Relaxed structures: Pnma NiSi(001) on P3121 GeO2(10-10)

5 cells of NiSi(001) on 3 of GeO2(10-10), with [100] along [1-210]; the film is strained by +1.9% and −3.5% in the plane and +0.7% along its normal. The learned potential PET-MAD placed the film on the substrate, for up to three pairs of terminations. DFT then relaxed up to 6 Å on each side of the interface, with the rest of the substrate held and the rest of the film rigid, and the same atoms of each slab alone.

The interface (45 Ge, 50 Ni, 90 O and 50 Si atoms), relaxed in r2SCAN+rVV10:
235
Lattice="4.9275 0 0 0 16.9522 0 0 0 48" pbc="T T F"
O 3.998 3.273 7.143
O 3.998 8.923 7.143
O 3.998 14.574 7.143
O 3.453 0.46 7.179
O 3.453 6.111 7.179
O 3.453 11.761 7.179
Ge 4.15 1.807 8.075
Ge 3.372 4.598 8.076
Ge 4.15 7.457 8.075
Ge 3.372 10.249 8.076
Ge 4.15 13.108 8.075
Ge 3.372 15.9 8.076
O 0.874 1.373 8.427
O 0.874 7.024 8.427
O 0.874 12.674 8.427
O 1.726 4.318 8.555
O 1.726 9.969 8.555
O 1.726 15.62 8.555
Ge 0.922 5.575 9.442
Ge 0.922 11.226 9.442
Ge 0.922 16.877 9.442
O 3.466 2.232 9.622
O 4.226 4.967 9.599
O 3.466 7.883 9.622
O 4.226 10.617 9.599
O 3.466 13.534 9.622
O 4.226 16.268 9.599
O 1.617 0.396 10.951
O 1.617 6.047 10.951
O 1.617 11.698 10.951
Ge 2.658 1.805 11.096
Ge 2.658 7.455 11.096
Ge 2.658 13.106 11.096
O 1.709 3.222 11.441
O 1.709 8.872 11.441
O 1.709 14.523 11.441
O 3.76 1.395 12.398
O 3.76 7.046 12.398
O 3.76 12.697 12.398
O 4.369 4.255 12.75
O 4.369 9.906 12.75
O 4.369 15.557 12.75
Ge 1.1 3.767 12.984
Ge 1.1 9.418 12.984
Ge 1.1 15.069 12.984
Ge 3.564 0 13.441
Ge 3.564 5.651 13.441
Ge 3.564 11.302 13.441
O 1.905 5.162 13.675
O 1.905 10.813 13.675
O 1.905 16.464 13.675
O 1.296 2.372 14.027
O 1.296 8.023 14.027
O 1.296 13.673 14.027
O 4.19 0.488 14.994
O 4.19 6.139 14.994
O 4.19 11.79 14.994
Ge 0.264 1.884 15.346
Ge 0.264 7.534 15.346
Ge 0.264 13.185 15.346
O 4.19 3.279 15.698
O 4.19 8.93 15.698
O 4.19 14.58 15.698
O 1.296 1.395 16.665
O 1.296 7.046 16.665
O 1.296 12.697 16.665
O 1.905 4.255 17.017
O 1.905 9.906 17.017
O 1.905 15.557 17.017
Ge 3.564 3.767 17.251
Ge 3.564 9.418 17.251
Ge 3.564 15.069 17.251
Ge 1.1 0 17.708
Ge 1.1 5.651 17.708
Ge 1.1 11.302 17.708
O 4.369 5.162 17.942
O 4.369 10.813 17.942
O 4.369 16.464 17.942
O 3.76 2.372 18.294
O 3.76 8.023 18.294
O 3.76 13.673 18.294
O 1.726 0.488 19.262
O 1.726 6.139 19.262
O 1.726 11.79 19.262
Ge 2.727 1.884 19.613
Ge 2.727 7.534 19.613
Ge 2.727 13.185 19.613
O 1.726 3.279 19.965
O 1.726 8.93 19.965
O 1.726 14.58 19.965
O 3.76 1.395 20.933
O 3.76 7.046 20.933
O 3.76 12.697 20.933
O 4.369 4.255 21.284
O 4.369 9.906 21.284
O 4.369 15.557 21.284
Ge 1.1 3.767 21.519
Ge 1.1 9.418 21.519
Ge 1.1 15.069 21.519
Ge 3.568 5.648 21.956
Ge 3.559 11.304 21.977
Ge 3.562 16.95 21.966
O 1.903 5.181 22.156
O 1.896 10.829 22.177
O 1.911 16.455 22.205
O 1.295 2.333 22.499
O 1.267 8.067 22.62
O 1.226 13.728 22.659
O 4.183 0.479 23.529
O 4.206 6.139 23.498
O 4.073 11.88 23.546
Ge 0.2 1.93 23.79
O 4.037 3.289 23.89
Ge 0.249 7.532 23.942
Ge 0.139 13.261 23.953
O 4.065 8.897 24.214
O 4.146 14.765 24.249
O 1.871 4.604 25.055
O 1.121 1.721 25.228
Ge 3.501 4.096 25.322
O 1.21 7.25 25.358
O 0.989 12.757 25.382
O 1.819 10.078 25.526
Ge 3.306 9.209 25.725
Ge 3.479 15.368 25.732
O 1.886 16.055 25.712
O 4.391 5.367 26.075
Ge 1.197 5.683 26.329
Ge 1.299 0.625 26.578
O 3.522 2.903 26.637
Ge 1.214 11.441 26.552
O 3.405 7.751 26.698
O 3.502 13.888 26.688
O 4.357 16.688 26.714
O 4.285 10.394 26.764
Si 3.185 3.349 28.176
Si 3.327 7.068 28.194
Si 3.18 13.672 28.275
Si 3.722 16.936 28.338
Si 3.703 10.364 28.388
Ni 1.913 5.289 28.566
Ni 1.911 1.403 28.713
Ni 1.914 11.8 28.73
Ni 1.937 8.834 28.966
Ni 1.949 15.503 28.97
Ni 4.308 5.195 29.256
Ni 4.305 1.818 29.487
Ni 4.303 12.178 29.524
Ni 4.337 8.573 29.593
Ni 4.322 15.17 29.588
Si 0.897 3.481 29.68
Si 0.906 6.908 29.837
Si 1.012 13.655 29.942
Si 0.771 10.366 30.04
Si 0.761 0.063 30.065
Si 2.671 5.19 30.779
Si 2.631 1.797 30.928
Si 2.651 11.948 31
Si 2.686 8.536 31.077
Si 2.689 15.358 31.122
Ni 4.228 3.526 31.488
Ni 4.229 6.816 31.545
Ni 4.163 0.133 31.64
Ni 4.171 10.278 31.637
Ni 4.215 13.646 31.623
Ni 1.758 3.534 32.104
Ni 1.748 6.795 32.181
Ni 1.708 10.261 32.245
Ni 1.726 13.632 32.226
Ni 1.702 0.14 32.262
Si 0.196 1.867 32.784
Si 0.187 5.154 32.802
Si 0.194 8.522 32.78
Si 0.182 11.959 32.838
Si 0.189 15.36 32.809
Si 3.35 0.097 33.776
Si 3.35 3.487 33.776
Si 3.35 6.878 33.776
Si 3.35 10.268 33.776
Si 3.35 13.659 33.776
Ni 1.819 1.791 34.366
Ni 1.819 5.182 34.366
Ni 1.819 8.572 34.366
Ni 1.819 11.963 34.366
Ni 1.819 15.353 34.366
Ni 4.282 1.79 35.024
Ni 4.282 5.181 35.024
Ni 4.282 8.571 35.024
Ni 4.282 11.962 35.024
Ni 4.282 15.352 35.024
Si 0.886 0.096 35.615
Si 0.886 3.487 35.615
Si 0.886 6.877 35.615
Si 0.886 10.268 35.615
Si 0.886 13.658 35.615
Si 2.651 1.793 36.57
Si 2.651 5.184 36.57
Si 2.651 8.574 36.57
Si 2.651 11.964 36.57
Si 2.651 15.355 36.57
Ni 4.177 0.097 37.156
Ni 4.177 3.487 37.156
Ni 4.177 6.878 37.156
Ni 4.177 10.268 37.156
Ni 4.177 13.659 37.156
Ni 1.732 0.097 37.803
Ni 1.732 3.488 37.803
Ni 1.732 6.878 37.803
Ni 1.732 10.269 37.803
Ni 1.732 13.659 37.803
Si 0.211 1.793 38.337
Si 0.211 5.183 38.337
Si 0.211 8.573 38.337
Si 0.211 11.964 38.337
Si 0.211 15.354 38.337
Si 3.36 0.098 39.414
Si 3.36 3.489 39.414
Si 3.36 6.879 39.414
Si 3.36 10.27 39.414
Si 3.36 13.66 39.414
Ni 1.874 1.794 39.863
Ni 1.874 5.184 39.863
Ni 1.874 8.575 39.863
Ni 1.874 11.965 39.863
Ni 1.874 15.355 39.863
Ni 4.373 1.794 40.51
Ni 4.373 5.184 40.51
Ni 4.373 8.574 40.51
Ni 4.373 11.965 40.51
Ni 4.373 15.355 40.51
Si 0.887 0.097 40.892
Si 0.887 3.487 40.892
Si 0.887 6.878 40.892
Si 0.887 10.268 40.892
Si 0.887 13.659 40.892

The strained slab of Pnma NiSi(001) alone (50 Ni and 50 Si atoms), relaxed in r2SCAN+rVV10:
100
Lattice="4.9275 0 0 0 16.9522 0 0 0 25.92" pbc="T T F"
Si 2.913 3.635 6.574
Si 2.914 10.19 6.578
Si 3.596 6.912 6.829
Si 3.406 0.228 7.15
Ni 1.864 5.501 7.249
Ni 1.864 8.323 7.249
Si 3.4 13.6 7.163
Ni 1.836 1.811 7.251
Ni 1.835 12.013 7.253
Ni 1.875 15.395 7.36
Ni 4.264 2.207 7.727
Ni 4.264 11.62 7.729
Ni 4.253 5.012 7.801
Ni 4.253 8.81 7.804
Ni 4.303 15.391 7.998
Si 0.778 0.204 8.329
Si 0.781 13.628 8.325
Si 0.988 3.618 8.366
Si 0.658 6.912 8.408
Si 0.987 10.207 8.366
Si 2.677 1.876 9.371
Si 2.653 5.225 9.401
Si 2.652 8.6 9.402
Si 2.677 11.949 9.373
Si 2.596 15.39 9.491
Ni 4.136 0.151 9.972
Ni 4.184 3.544 9.991
Ni 4.119 6.913 10.024
Ni 4.183 10.282 9.992
Ni 4.136 13.674 9.969
Ni 1.675 0.186 10.624
Ni 1.696 3.527 10.632
Ni 1.668 6.912 10.64
Ni 1.695 10.299 10.633
Ni 1.675 13.64 10.623
Si 0.137 1.842 11.225
Si 0.152 5.216 11.234
Si 0.153 8.609 11.234
Si 0.137 11.984 11.224
Si 0.155 15.388 11.2
Si 3.304 0.132 12.192
Si 3.304 3.523 12.192
Si 3.304 6.913 12.192
Si 3.304 10.303 12.192
Si 3.304 13.694 12.192
Ni 1.773 1.826 12.783
Ni 1.773 5.217 12.783
Ni 1.773 8.607 12.783
Ni 1.773 11.998 12.783
Ni 1.773 15.388 12.783
Ni 4.236 1.826 13.441
Ni 4.236 5.216 13.441
Ni 4.236 8.607 13.441
Ni 4.236 11.997 13.441
Ni 4.236 15.387 13.441
Si 0.84 0.131 14.031
Si 0.84 3.522 14.031
Si 0.84 6.912 14.031
Si 0.84 10.303 14.031
Si 0.84 13.693 14.031
Si 2.605 1.828 14.987
Si 2.605 5.219 14.987
Si 2.605 8.609 14.987
Si 2.605 11.999 14.987
Si 2.605 15.39 14.987
Ni 4.131 0.132 15.572
Ni 4.131 3.523 15.572
Ni 4.131 6.913 15.572
Ni 4.131 10.303 15.572
Ni 4.131 13.694 15.572
Ni 1.686 0.132 16.22
Ni 1.686 3.523 16.22
Ni 1.686 6.913 16.22
Ni 1.686 10.304 16.22
Ni 1.686 13.694 16.22
Si 0.165 1.828 16.754
Si 0.165 5.218 16.754
Si 0.165 8.609 16.754
Si 0.165 11.999 16.754
Si 0.165 15.39 16.754
Si 3.314 0.133 17.83
Si 3.314 3.524 17.83
Si 3.314 6.914 17.83
Si 3.314 10.305 17.83
Si 3.314 13.695 17.83
Ni 1.828 1.829 18.28
Ni 1.828 5.219 18.28
Ni 1.828 8.61 18.28
Ni 1.828 12 18.28
Ni 1.828 15.39 18.28
Ni 4.327 1.829 18.927
Ni 4.327 5.219 18.927
Ni 4.327 8.61 18.927
Ni 4.327 12 18.927
Ni 4.327 15.39 18.927
Si 0.841 0.132 19.309
Si 0.841 3.522 19.309
Si 0.841 6.913 19.309
Si 0.841 10.303 19.309
Si 0.841 13.694 19.309

The interface (45 Ge, 50 Ni, 90 O and 50 Si atoms), relaxed in r2SCAN+rVV10:
235
Lattice="4.9275 0 0 0 16.9522 0 0 0 48" pbc="T T F"
O 1.282 1.756 6.873
O 1.282 7.407 6.873
O 1.282 13.057 6.873
O 1.879 4.441 7.278
O 1.879 10.092 7.278
O 1.879 15.743 7.278
Ge 1.12 0.377 7.754
Ge 1.12 6.028 7.754
Ge 1.12 11.679 7.754
Ge 3.36 4.082 8.015
Ge 3.36 9.733 8.015
Ge 3.36 15.383 8.015
O 4.401 5.41 8.127
O 4.401 11.061 8.127
O 4.401 16.711 8.127
O 3.791 2.586 8.707
O 3.791 8.236 8.707
O 3.791 13.887 8.707
O 1.827 0.457 9.431
O 1.827 6.108 9.431
O 1.827 11.758 9.431
Ge 2.71 1.862 9.925
Ge 2.71 7.513 9.925
Ge 2.71 13.163 9.925
O 1.727 3.269 10.29
O 1.727 8.92 10.29
O 1.727 14.571 10.29
O 3.753 1.383 11.235
O 3.753 7.033 11.235
O 3.753 12.684 11.235
O 4.374 4.265 11.592
O 4.374 9.915 11.592
O 4.374 15.566 11.592
Ge 1.099 3.767 11.84
Ge 1.099 9.418 11.84
Ge 1.099 15.068 11.84
Ge 3.564 0 12.29
Ge 3.564 5.651 12.29
Ge 3.564 11.302 12.29
O 1.905 5.162 12.525
O 1.905 10.813 12.525
O 1.905 16.464 12.525
O 1.296 2.372 12.876
O 1.296 8.023 12.876
O 1.296 13.673 12.876
O 4.19 0.488 13.844
O 4.19 6.139 13.844
O 4.19 11.79 13.844
Ge 0.264 1.884 14.196
Ge 0.264 7.534 14.196
Ge 0.264 13.185 14.196
O 4.19 3.279 14.547
O 4.19 8.93 14.547
O 4.19 14.58 14.547
O 1.296 1.395 15.515
O 1.296 7.046 15.515
O 1.296 12.697 15.515
O 1.905 4.255 15.867
O 1.905 9.906 15.867
O 1.905 15.557 15.867
Ge 3.564 3.767 16.101
Ge 3.564 9.418 16.101
Ge 3.564 15.069 16.101
Ge 1.1 0 16.558
Ge 1.1 5.651 16.558
Ge 1.1 11.302 16.558
O 4.369 5.162 16.792
O 4.369 10.813 16.792
O 4.369 16.464 16.792
O 3.76 2.372 17.144
O 3.76 8.023 17.144
O 3.76 13.673 17.144
O 1.726 0.488 18.111
O 1.726 6.139 18.111
O 1.726 11.79 18.111
Ge 2.727 1.884 18.463
Ge 2.727 7.534 18.463
Ge 2.727 13.185 18.463
O 1.726 3.279 18.815
O 1.726 8.93 18.815
O 1.726 14.58 18.815
O 3.76 1.395 19.782
O 3.76 7.046 19.782
O 3.76 12.697 19.782
O 4.369 4.255 20.134
O 4.369 9.906 20.134
O 4.369 15.557 20.134
Ge 1.1 3.767 20.368
Ge 1.1 9.418 20.368
Ge 1.1 15.069 20.368
Ge 3.564 0 20.825
Ge 3.564 5.651 20.825
Ge 3.564 11.302 20.825
O 1.905 5.162 21.059
O 1.905 10.813 21.059
O 1.905 16.464 21.059
O 1.296 2.372 21.411
O 1.296 8.023 21.411
O 1.296 13.673 21.411
O 4.172 0.521 22.37
O 4.162 6.192 22.373
O 4.207 11.761 22.375
Ge 0.19 1.963 22.688
Ge 0.247 13.174 22.709
Ge 0.264 7.555 22.759
O 4.119 14.556 22.895
O 4.118 3.356 23.028
O 4.3 9.021 23.134
O 1.247 1.462 23.977
O 1.828 15.621 23.966
O 1.212 6.998 24.13
O 1.122 12.812 24.167
Ge 3.413 15.039 24.401
O 1.84 4.235 24.456
O 2.088 10.219 24.465
Ge 3.482 3.68 24.637
Ge 3.646 9.468 24.699
Ge 0.991 16.903 24.777
O 4.289 16.393 25.127
Ge 0.997 5.596 25.152
Ge 1.145 11.45 25.263
O 4.287 5.047 25.406
O 3.781 2.18 25.458
O 3.626 7.934 25.525
O 3.411 13.704 25.497
O 4.52 10.72 25.582
O 1.694 0.275 26.379
O 1.558 6.019 26.81
O 1.584 12.186 26.865
Ge 3.16 1.486 26.98
O 1.364 14.92 27.026
O 1.629 8.871 27.068
O 1.806 2.675 27.207
Ge 2.967 7.634 27.156
Ge 2.812 13.797 27.189
Si 1.028 16.347 27.753
Si 0.784 5.68 28.381
Si 0.814 8.985 28.502
Si 0.777 12.223 28.463
Si 0.944 2.379 28.586
Ni 4.267 0.612 28.791
Ni 4.191 7.339 29.018
Ni 4.13 13.822 29.014
Ni 4.268 3.956 29.117
Ni 4.201 10.614 29.138
Ni 1.746 0.434 29.602
Ni 1.691 13.95 29.682
Ni 1.726 4.066 29.816
Ni 1.657 7.254 29.777
Ni 1.666 10.62 29.827
Si 3.243 15.694 30.063
Si 3.19 2.231 30.168
Si 3.237 5.645 30.246
Si 3.167 8.963 30.275
Si 3.143 12.287 30.27
Si 0.056 0.464 31.085
Si 0.033 14.062 31.139
Si 0.069 3.887 31.284
Si 0.013 7.278 31.255
Si 0.024 10.668 31.311
Ni 1.604 15.739 31.734
Ni 1.592 2.155 31.784
Ni 1.581 5.603 31.857
Ni 1.558 8.951 31.857
Ni 1.556 12.358 31.859
Ni 4.052 2.131 32.42
Ni 4.057 15.773 32.396
Ni 4.027 5.575 32.484
Ni 4.014 8.959 32.501
Ni 4.022 12.398 32.486
Si 2.491 0.461 33.029
Si 2.497 3.858 33.022
Si 2.492 10.67 33.045
Si 2.501 14.086 33.026
Si 2.491 7.27 33.073
Si 0.73 2.187 34.013
Si 0.73 5.577 34.013
Si 0.73 8.968 34.013
Si 0.73 12.358 34.013
Si 0.73 15.748 34.013
Ni 4.127 0.491 34.604
Ni 4.127 3.881 34.604
Ni 4.127 7.271 34.604
Ni 4.127 10.662 34.604
Ni 4.127 14.052 34.604
Ni 1.662 0.49 35.262
Ni 1.662 3.88 35.262
Ni 1.662 7.271 35.262
Ni 1.662 10.661 35.262
Ni 1.662 14.052 35.262
Si 3.194 2.186 35.853
Si 3.194 5.576 35.853
Si 3.194 8.967 35.853
Si 3.194 12.357 35.853
Si 3.194 15.748 35.853
Si 0.032 0.492 36.808
Si 0.032 3.883 36.808
Si 0.032 7.273 36.808
Si 0.032 10.664 36.808
Si 0.032 14.054 36.808
Ni 1.558 2.187 37.393
Ni 1.558 5.577 37.393
Ni 1.558 8.968 37.393
Ni 1.558 12.358 37.393
Ni 1.558 15.749 37.393
Ni 4.04 2.187 38.041
Ni 4.04 5.578 38.041
Ni 4.04 8.968 38.041
Ni 4.04 12.358 38.041
Ni 4.04 15.749 38.041
Si 2.519 0.492 38.575
Si 2.519 3.882 38.575
Si 2.519 7.273 38.575
Si 2.519 10.663 38.575
Si 2.519 14.054 38.575
Si 0.741 2.188 39.651
Si 0.741 5.579 39.651
Si 0.741 8.969 39.651
Si 0.741 12.359 39.651
Si 0.741 15.75 39.651
Ni 4.182 0.493 40.101
Ni 4.182 3.883 40.101
Ni 4.182 7.274 40.101
Ni 4.182 10.664 40.101
Ni 4.182 14.055 40.101
Ni 1.754 0.493 40.748
Ni 1.754 3.883 40.748
Ni 1.754 7.274 40.748
Ni 1.754 10.664 40.748
Ni 1.754 14.055 40.748
Si 3.195 2.187 41.13
Si 3.195 5.577 41.13
Si 3.195 8.967 41.13
Si 3.195 12.358 41.13
Si 3.195 15.748 41.13
